Relaxed structures from a DFT study of NbCl5 adsorbed on bare cubic TaN(100), distorted

They can include metastable forms and reference structures, such as a clean host or a free molecule. Learned potentials proposed many of the starting structures, and made any amorphous part.

A slab (5 Cl, 48 N, 1 Nb and 48 Ta atoms), relaxed in r2SCAN+rVV10 with the first 32 atoms held:
102
Lattice="12.4087 0 0 0 12.4087 0 0 0 26" pbc="T T F"
N 0 0 5
N 3.102 0 5
N 6.204 0 5
N 9.306 0 5
Ta 1.551 1.551 5
Ta 4.653 1.551 5
Ta 7.755 1.551 5
Ta 10.858 1.551 5
N 0 3.102 5
N 3.102 3.102 5
N 6.204 3.102 5
N 9.306 3.102 5
Ta 1.551 4.653 5
Ta 4.653 4.653 5
Ta 7.755 4.653 5
Ta 10.858 4.653 5
N 0 6.204 5
N 3.102 6.204 5
N 6.204 6.204 5
N 9.306 6.204 5
Ta 1.551 7.755 5
Ta 4.653 7.755 5
Ta 7.755 7.755 5
Ta 10.858 7.755 5
N 0 9.306 5
N 3.102 9.306 5
N 6.204 9.306 5
N 9.306 9.306 5
Ta 1.551 10.858 5
Ta 4.653 10.858 5
Ta 7.755 10.858 5
Ta 10.858 10.858 5
Ta 0.148 -0.001 7.111
N 4.719 1.38 7.101
N 10.866 1.375 7.142
N 1.526 1.718 7.137
N 7.702 1.749 7.104
Ta 12.249 3.109 7.107
N 7.71 4.483 7.097
N 10.841 4.827 7.12
N 4.61 4.853 7.053
Ta 0.16 6.204 7.136
Ta 2.882 6.204 7.123
N 4.61 7.554 7.052
N 10.841 7.582 7.12
N 7.709 7.924 7.097
Ta 12.249 9.299 7.107
N 1.528 10.689 7.137
N 7.701 10.659 7.103
N 4.719 11.028 7.101
N 10.865 11.033 7.143
Ta 3.018 0 7.215
Ta 6.429 0 7.151
Ta 9.161 0 7.164
Ta 3.237 3.119 7.222
Ta 5.991 3.142 7.184
Ta 9.392 3.098 7.217
N 1.517 4.477 7.183
Ta 6.35 6.203 7.181
Ta 9.136 6.204 7.194
N 1.517 7.931 7.183
Ta 3.238 9.289 7.222
Ta 5.991 9.267 7.184
Ta 9.392 9.311 7.216
Ta 1.666 1.425 9.241
Ta 4.513 1.438 9.225
Ta 7.85 1.635 9.218
Ta 10.712 1.646 9.234
Ta 10.72 4.54 9.22
Ta 7.874 4.581 9.219
Ta 7.875 7.828 9.218
Ta 10.719 7.867 9.22
Ta 7.849 10.773 9.218
Ta 10.713 10.762 9.234
Ta 1.666 10.982 9.24
Ta 4.51 10.971 9.225
N 12.354 3.067 9.31
Ta 4.681 4.519 9.258
N 3.251 6.204 9.319
N 6.246 6.204 9.325
N 12.284 6.204 9.302
Ta 4.683 7.888 9.258
N 12.354 9.341 9.31
N 6.227 0 9.352
N 12.399 0 9.351
N 6.213 3.019 9.4
N 6.212 9.389 9.401
N 9.316 0 9.548
N 3.028 3.08 9.462
Ta 1.556 4.763 9.466
N 9.308 6.204 9.535
Ta 1.556 7.645 9.466
N 3.028 9.328 9.461
N 9.28 3.093 9.902
N 9.281 9.316 9.901
N 3.102 0 9.966
Nb 2.827 6.204 11.535
Cl 4.692 4.486 11.721
Cl 4.691 7.923 11.722
Cl 1.095 4.468 11.823
Cl 1.095 7.94 11.824
Cl 2.941 6.204 13.95

A slab (5 Cl, 48 N, 1 Nb and 48 Ta atoms), relaxed in r2SCAN+rVV10 with the first 32 atoms held:
102
Lattice="12.4087 0 0 0 12.4087 0 0 0 26" pbc="T T F"
N 0 0 5
N 3.102 0 5
N 6.204 0 5
N 9.306 0 5
Ta 1.551 1.551 5
Ta 4.653 1.551 5
Ta 7.755 1.551 5
Ta 10.858 1.551 5
N 0 3.102 5
N 3.102 3.102 5
N 6.204 3.102 5
N 9.306 3.102 5
Ta 1.551 4.653 5
Ta 4.653 4.653 5
Ta 7.755 4.653 5
Ta 10.858 4.653 5
N 0 6.204 5
N 3.102 6.204 5
N 6.204 6.204 5
N 9.306 6.204 5
Ta 1.551 7.755 5
Ta 4.653 7.755 5
Ta 7.755 7.755 5
Ta 10.858 7.755 5
N 0 9.306 5
N 3.102 9.306 5
N 6.204 9.306 5
N 9.306 9.306 5
Ta 1.551 10.858 5
Ta 4.653 10.858 5
Ta 7.755 10.858 5
Ta 10.858 10.858 5
Ta 9.157 -0.001 7.111
N 4.586 1.38 7.101
N 10.848 1.375 7.142
N 1.604 1.749 7.104
N 7.78 1.719 7.137
Ta 9.466 3.11 7.107
N 1.595 4.483 7.097
N 10.874 4.827 7.12
N 4.697 4.853 7.053
Ta 6.424 6.205 7.123
Ta 9.147 6.204 7.136
N 4.695 7.554 7.053
N 10.873 7.582 7.121
N 1.599 7.924 7.097
Ta 9.466 9.298 7.107
N 1.605 10.66 7.103
N 7.779 10.689 7.137
N 4.587 11.029 7.1
N 10.849 11.033 7.143
Ta 0.145 0 7.164
Ta 2.877 0 7.151
Ta 6.288 0 7.214
Ta 3.314 3.143 7.186
Ta 6.069 3.118 7.222
Ta 12.322 3.097 7.216
N 7.789 4.477 7.183
Ta 0.17 6.204 7.194
Ta 2.956 6.202 7.182
N 7.79 7.931 7.184
Ta 3.316 9.267 7.184
Ta 6.069 9.289 7.223
Ta 12.324 9.31 7.215
Ta 4.795 1.437 9.226
Ta 7.64 1.426 9.24
Ta 1.456 1.634 9.218
Ta 11.001 1.645 9.233
Ta 10.995 4.541 9.22
Ta 1.432 4.581 9.219
Ta 1.432 7.827 9.219
Ta 10.995 7.867 9.22
Ta 1.456 10.772 9.218
Ta 11.003 10.762 9.234
Ta 4.794 10.97 9.225
Ta 7.641 10.982 9.24
N 9.361 3.067 9.31
Ta 4.623 4.52 9.258
N 3.06 6.205 9.325
N 6.056 6.204 9.319
N 9.431 6.203 9.303
Ta 4.626 7.888 9.259
N 9.361 9.341 9.309
N 3.079 -0.001 9.352
N 9.316 0 9.351
N 3.092 3.018 9.401
N 3.093 9.388 9.399
N 12.399 -0.001 9.547
N 6.277 3.081 9.461
Ta 7.75 4.763 9.467
N 12.407 6.204 9.534
Ta 7.75 7.645 9.467
N 6.279 9.328 9.461
N 0.025 3.092 9.899
N 0.025 9.315 9.903
N 6.205 -0.001 9.965
Nb 6.48 6.205 11.535
Cl 4.615 4.488 11.722
Cl 4.616 7.921 11.722
Cl 8.211 4.467 11.824
Cl 8.211 7.942 11.824
Cl 6.369 6.206 13.95

A slab (5 Cl, 48 N, 1 Nb and 48 Ta atoms), relaxed in r2SCAN+rVV10 with the first 32 atoms held:
102
Lattice="12.4087 0 0 0 12.4087 0 0 0 26" pbc="T T F"
N 0 0 5
N 3.102 0 5
N 6.204 0 5
N 9.306 0 5
Ta 1.551 1.551 5
Ta 4.653 1.551 5
Ta 7.755 1.551 5
Ta 10.858 1.551 5
N 0 3.102 5
N 3.102 3.102 5
N 6.204 3.102 5
N 9.306 3.102 5
Ta 1.551 4.653 5
Ta 4.653 4.653 5
Ta 7.755 4.653 5
Ta 10.858 4.653 5
N 0 6.204 5
N 3.102 6.204 5
N 6.204 6.204 5
N 9.306 6.204 5
Ta 1.551 7.755 5
Ta 4.653 7.755 5
Ta 7.755 7.755 5
Ta 10.858 7.755 5
N 0 9.306 5
N 3.102 9.306 5
N 6.204 9.306 5
N 9.306 9.306 5
Ta 1.551 10.858 5
Ta 4.653 10.858 5
Ta 7.755 10.858 5
Ta 10.858 10.858 5
Ta 2.921 0.045 7.138
N 10.85 1.399 7.127
N 7.807 1.7 7.112
N 1.517 1.755 7.085
Ta 3.279 3.055 7.126
Ta 6.042 3.081 7.133
Ta 9.449 3.149 7.122
N 1.56 4.466 7.117
N 4.611 4.782 7.077
N 10.88 4.857 7.113
Ta 2.901 6.19 7.128
Ta 9.138 6.162 7.137
N 10.837 7.608 7.125
N 1.609 7.95 7.092
N 7.768 7.896 7.055
Ta 3.337 9.3 7.141
Ta 9.471 9.356 7.089
N 1.613 10.696 7.114
N 7.735 10.684 7.106
N 4.637 11.053 7.088
Ta 9.185 12.365 7.134
Ta 0.161 0.003 7.227
N 4.639 1.365 7.192
N 7.731 4.489 7.188
Ta 0.173 6.209 7.201
N 4.619 7.573 7.185
Ta 6.04 9.277 7.195
Ta 12.342 9.318 7.237
N 10.894 11.036 7.158
Ta 6.297 0.022 7.294
Ta 12.298 3.136 7.286
Ta 6.255 6.177 7.339
Ta 1.483 1.496 9.195
Ta 7.655 1.451 9.209
Ta 10.928 1.603 9.213
Ta 10.923 4.566 9.204
Ta 1.484 7.799 9.2
Ta 7.802 7.758 9.239
Ta 11.011 7.85 9.22
Ta 1.449 10.793 9.226
Ta 4.737 10.81 9.19
Ta 7.727 10.963 9.206
N 3.086 3.045 9.281
N 6.21 3.019 9.35
N 9.298 3.098 9.327
Ta 4.656 4.604 9.338
N 3.053 6.21 9.273
N 9.372 6.2 9.342
N 3.14 9.283 9.321
Ta 11.005 10.762 9.252
N 9.345 0 9.405
Ta 1.437 4.633 9.4
N 9.355 9.335 9.367
N 3.064 12.35 9.355
Ta 4.748 1.414 9.459
Ta 7.595 4.822 9.461
N 12.353 6.229 9.5
Ta 4.865 7.515 9.475
N 6.264 9.319 9.464
N 0.012 3.038 9.639
N 12.372 12.394 9.612
N 6.225 12.314 9.706
N 0.052 9.296 9.876
N 6.812 6.731 10.526
Nb 5.657 5.589 11.648
Cl 1.629 4.74 11.748
Cl 4.509 1.516 11.79
Cl 7.738 4.246 11.881
Cl 4.327 7.672 11.896
Cl 4.869 4.769 13.701

The free adsorbate (5 Cl and 1 Nb atoms), relaxed in r2SCAN+rVV10:
6
pbc="F F F"
Nb 0 0 0.016
Cl 1.563 1.58 -0.609
Cl 1.564 -1.579 -0.61
Cl -1.594 1.58 -0.524
Cl -1.594 -1.58 -0.525
Cl 0.061 0 2.251

A slab (5 Cl, 48 N, 1 Nb and 48 Ta atoms), relaxed in rev-vdW-DF2 with the first 32 atoms held:
102
Lattice="12.4534 0 0 0 12.4534 0 0 0 26.0936" pbc="T T F"
N 0 0 5.018
N 3.113 0 5.018
N 6.226 0 5.018
N 9.339 0 5.018
Ta 1.557 1.557 5.018
Ta 4.67 1.557 5.018
Ta 7.783 1.557 5.018
Ta 10.897 1.557 5.018
N 0 3.113 5.018
N 3.113 3.113 5.018
N 6.226 3.113 5.018
N 9.339 3.113 5.018
Ta 1.557 4.67 5.018
Ta 4.67 4.67 5.018
Ta 7.783 4.67 5.018
Ta 10.897 4.67 5.018
N 0 6.226 5.018
N 3.113 6.226 5.018
N 6.226 6.226 5.018
N 9.339 6.226 5.018
Ta 1.557 7.783 5.018
Ta 4.67 7.783 5.018
Ta 7.783 7.783 5.018
Ta 10.897 7.783 5.018
N 0 9.339 5.018
N 3.113 9.339 5.018
N 6.226 9.339 5.018
N 9.339 9.339 5.018
Ta 1.557 10.897 5.018
Ta 4.67 10.897 5.018
Ta 7.783 10.897 5.018
Ta 10.897 10.897 5.018
N 4.703 1.389 7.144
N 7.75 1.744 7.146
N 7.749 4.501 7.141
N 10.894 4.838 7.145
N 4.644 4.852 7.098
N 4.644 7.599 7.097
N 10.894 7.615 7.145
N 7.748 7.95 7.141
N 7.749 10.709 7.145
N 4.703 11.064 7.144
Ta 0.135 -0.001 7.155
Ta 6.416 0 7.173
Ta 9.207 0 7.211
N 10.898 1.386 7.164
N 1.539 1.718 7.164
Ta 6.033 3.134 7.197
Ta 9.437 3.113 7.244
Ta 12.302 3.111 7.15
N 1.525 4.499 7.195
Ta 0.164 6.226 7.177
Ta 2.925 6.226 7.159
Ta 6.365 6.225 7.201
Ta 9.194 6.226 7.226
N 1.525 7.954 7.195
Ta 6.033 9.319 7.197
Ta 9.437 9.341 7.243
Ta 12.302 9.342 7.15
N 1.541 10.734 7.164
N 10.897 11.066 7.165
Ta 3.014 0 7.25
Ta 3.236 3.136 7.253
Ta 3.237 9.316 7.253
Ta 1.643 1.452 9.274
Ta 4.563 1.479 9.264
Ta 7.853 1.591 9.259
Ta 10.777 1.612 9.267
Ta 4.695 4.548 9.316
Ta 7.889 4.639 9.26
Ta 10.791 4.58 9.252
Ta 7.89 7.814 9.259
Ta 4.697 7.904 9.316
Ta 10.79 7.872 9.252
Ta 10.778 10.84 9.267
Ta 7.852 10.86 9.259
Ta 1.643 11.001 9.273
Ta 4.56 10.975 9.264
N 6.25 0 9.431
N 12.428 0 9.417
N 6.241 3.045 9.431
N 12.417 3.078 9.36
N 3.253 6.226 9.359
N 6.274 6.226 9.386
N 12.351 6.226 9.361
N 6.24 9.408 9.432
N 12.417 9.374 9.36
N 3.051 3.081 9.51
Ta 1.579 4.756 9.478
Ta 1.579 7.697 9.478
N 3.051 9.372 9.509
N 9.341 0 9.625
N 9.353 6.226 9.596
N 9.308 3.1 9.795
N 9.309 9.354 9.794
N 3.124 0 9.863
Nb 2.882 6.226 11.585
Cl 4.727 4.502 11.782
Cl 4.726 7.951 11.783
Cl 1.15 4.489 11.859
Cl 1.15 7.964 11.86
Cl 2.98 6.226 13.998

A slab (5 Cl, 48 N, 1 Nb and 48 Ta atoms), relaxed in vdW-DF2 with the first 32 atoms held:
102
Lattice="12.7711 0 0 0 12.7711 0 0 0 26.7592" pbc="T T F"
N 0 0 5.146
N 3.193 0 5.146
N 6.385 0 5.146
N 9.578 0 5.146
Ta 1.596 1.596 5.146
Ta 4.789 1.596 5.146
Ta 7.981 1.596 5.146
Ta 11.175 1.596 5.146
N 0 3.193 5.146
N 3.193 3.193 5.146
N 6.385 3.193 5.146
N 9.578 3.193 5.146
Ta 1.596 4.789 5.146
Ta 4.789 4.789 5.146
Ta 7.981 4.789 5.146
Ta 11.175 4.789 5.146
N 0 6.385 5.146
N 3.193 6.385 5.146
N 6.385 6.385 5.146
N 9.578 6.385 5.146
Ta 1.596 7.981 5.146
Ta 4.789 7.981 5.146
Ta 7.981 7.981 5.146
Ta 11.175 7.981 5.146
N 0 9.578 5.146
N 3.193 9.578 5.146
N 6.385 9.578 5.146
N 9.578 9.578 5.146
Ta 1.596 11.175 5.146
Ta 4.789 11.175 5.146
Ta 7.981 11.175 5.146
Ta 11.175 11.175 5.146
Ta 0.141 -0.001 7.321
N 4.864 1.422 7.315
N 7.912 1.794 7.329
Ta 12.624 3.2 7.318
N 7.911 4.625 7.323
N 4.733 4.997 7.256
N 11.165 4.958 7.347
Ta 2.957 6.385 7.343
N 4.733 7.772 7.255
N 11.165 7.813 7.347
N 7.91 8.144 7.323
Ta 12.624 9.57 7.318
N 7.91 10.976 7.328
N 4.864 11.349 7.315
Ta 6.632 0 7.36
Ta 9.426 0 7.38
N 11.187 1.426 7.379
N 1.563 1.761 7.376
Ta 3.334 3.206 7.443
Ta 6.149 3.235 7.394
N 1.565 4.607 7.406
Ta 0.171 6.385 7.354
Ta 6.535 6.384 7.397
Ta 9.405 6.385 7.393
N 1.565 8.163 7.406
Ta 6.149 9.536 7.394
Ta 3.335 9.564 7.443
N 1.565 11.008 7.376
N 11.186 11.344 7.38
Ta 3.114 0 7.463
Ta 9.642 3.188 7.464
Ta 9.642 9.584 7.463
Ta 1.733 1.45 9.549
Ta 4.628 1.458 9.524
Ta 8.094 1.718 9.53
Ta 4.812 4.635 9.539
Ta 8.139 4.695 9.529
Ta 11.013 4.66 9.523
N 6.419 6.385 9.545
Ta 4.814 8.134 9.539
Ta 8.14 8.076 9.528
Ta 11.012 8.109 9.523
Ta 8.093 11.052 9.53
Ta 1.733 11.321 9.548
Ta 4.625 11.313 9.524
N 0.03 0 9.598
N 6.389 0 9.577
Ta 11 1.732 9.551
N 6.399 3.125 9.65
N 12.678 3.17 9.572
N 3.346 6.385 9.614
N 12.648 6.385 9.565
N 12.678 9.601 9.572
Ta 11.001 11.038 9.551
N 3.104 3.176 9.731
N 3.104 9.595 9.73
N 6.398 9.645 9.651
N 9.588 0 9.787
Ta 1.591 4.921 9.793
N 9.573 6.385 9.789
Ta 1.591 7.849 9.793
N 3.193 0 10.3
N 9.553 3.187 10.271
N 9.554 9.584 10.27
Nb 2.889 6.385 11.915
Cl 4.819 4.619 12.064
Cl 4.818 8.152 12.065
Cl 1.097 4.593 12.201
Cl 1.097 8.178 12.203
Cl 3.011 6.385 14.375
